Relaxed structures: AlAs0.875Sb0.125/In0.8125Al0.1875As0.8125Sb0.1875 on InP(001)

Each layer is strained to the substrate's lattice, and an alloy is one quasirandom cell.

Bulk In0.8125Al0.1875As0.8125Sb0.1875, strained in its (001) plane (3 Al, 13 As, 13 In and 3 Sb atoms), relaxed in r2SCAN+rVV10:
32
Lattice="8.3226 0 0 0 8.3226 0 0 0 12.607" pbc="T T T"
In 4.274 4.231 0.675
In 8.226 4.215 0.653
In 4.201 8.268 0.787
In 8.292 8.283 0.767
As 2.072 0.019 2.314
Sb 2.076 4.14 2.312
As 6.266 4.249 2.394
As 6.262 8.23 2.401
Al 6.332 6.25 3.818
In 6.246 2.064 3.914
In 1.976 6.326 3.937
In 2.089 1.994 4.041
Sb 4.274 6.269 5.424
As 8.174 6.281 5.428
As 4.207 2.027 5.579
As 8.287 2.043 5.567
In 8.224 4.208 7.028
In 4.26 4.119 7.122
In 8.285 8.272 7.143
In 4.175 0.009 7.238
Sb 2.057 4.242 8.751
As 6.268 4.258 8.778
As 2.049 8.229 8.768
As 6.258 8.231 8.783
In 6.253 2.074 10.225
Al 6.246 6.26 10.225
Al 2.08 6.336 10.322
In 2.07 1.996 10.351
As 4.196 6.29 11.638
As 8.293 6.289 11.641
As 4.214 2.053 11.847
As 8.27 2.051 11.844

A superlattice of the two layers (28 Al, 40 As, 20 In and 8 Sb atoms), relaxed in r2SCAN:
96
Lattice="8.3226 0 0 0 8.3226 0 0 0 35.6179" pbc="T T T"
Al 0.08 4.172 0.599
Al 4.05 4.07 0.672
Al 8.289 8.317 0.713
Al 4.185 0.072 0.794
Sb 6.245 4.148 2.108
As 2.05 4.161 2.097
As 2.059 8.321 2.091
As 6.255 0.016 2.155
Al 2.061 2.071 3.471
Al 2.076 6.25 3.479
Al 6.249 1.994 3.594
Al 6.238 6.33 3.574
As 0.024 2.066 4.88
As 4.13 2.067 4.886
As 0.018 6.254 4.891
As 4.136 6.255 4.893
Al 0.016 0.016 6.241
Al 0.003 4.142 6.221
Al 4.154 4.16 6.245
Al 4.14 0.001 6.266
As 2.062 0.016 7.603
As 6.257 0.016 7.601
As 2.063 4.143 7.599
As 6.258 4.142 7.596
Al 6.342 6.239 8.934
Al 1.985 6.251 8.907
Al 2.071 2.067 8.983
Al 6.25 2.081 9.006
As 0.019 2.07 10.37
As 4.142 2.062 10.36
Sb 4.146 6.248 10.38
As 0.022 6.255 10.381
Al 0.096 4.153 11.721
Al 0.021 0.012 11.777
Al 4.054 4.048 11.803
Al 4.147 0.1 11.857
As 2.066 0.024 13.215
As 6.263 0.021 13.154
As 2.057 4.137 13.234
Sb 6.257 4.147 13.222
Al 2.066 2.07 14.629
Al 2.083 6.252 14.578
Al 6.245 6.376 14.627
Al 6.258 1.952 14.655
As 0.009 6.291 15.943
As 4.161 6.293 15.942
As 4.174 2.035 15.971
As 8.315 2.033 15.971
In 4.282 4.177 17.49
In 8.22 4.161 17.469
In 0.03 0.003 17.607
In 4.147 8.311 17.626
Sb 2.077 4.111 19.123
As 2.075 0.044 19.202
As 6.266 4.226 19.211
As 6.265 8.25 19.181
Al 6.333 6.259 20.6
In 6.248 2.052 20.742
In 1.973 6.301 20.749
In 2.094 2.017 20.911
Sb 4.282 6.265 22.221
As 8.165 6.278 22.228
As 4.221 2.027 22.418
As 8.279 2.045 22.403
In 8.222 4.217 23.846
In 4.266 4.129 23.939
In 8.286 8.264 23.958
In 4.175 8.316 24.052
Sb 2.06 4.247 25.566
As 6.269 4.264 25.591
As 2.051 8.229 25.583
As 6.258 8.228 25.595
In 6.251 2.079 27.029
Al 6.247 6.259 27.032
Al 2.081 6.34 27.137
In 2.073 1.997 27.168
As 4.204 6.29 28.443
As 8.287 6.288 28.444
As 4.222 2.058 28.662
As 8.263 2.055 28.651
In 4.276 4.24 30.094
In 8.231 4.221 30.066
In 4.234 8.264 30.196
In 8.258 8.28 30.171
As 2.069 0.002 31.654
Sb 2.077 4.162 31.725
As 6.273 4.274 31.809
As 6.265 8.225 31.859
In 6.252 2.101 33.325
Al 6.346 6.237 33.285
In 1.982 6.369 33.331
In 2.079 1.955 33.366
As 0.002 2.049 34.949
As 4.163 2.035 34.942
Sb 4.248 6.269 34.869
As 8.222 6.277 34.896
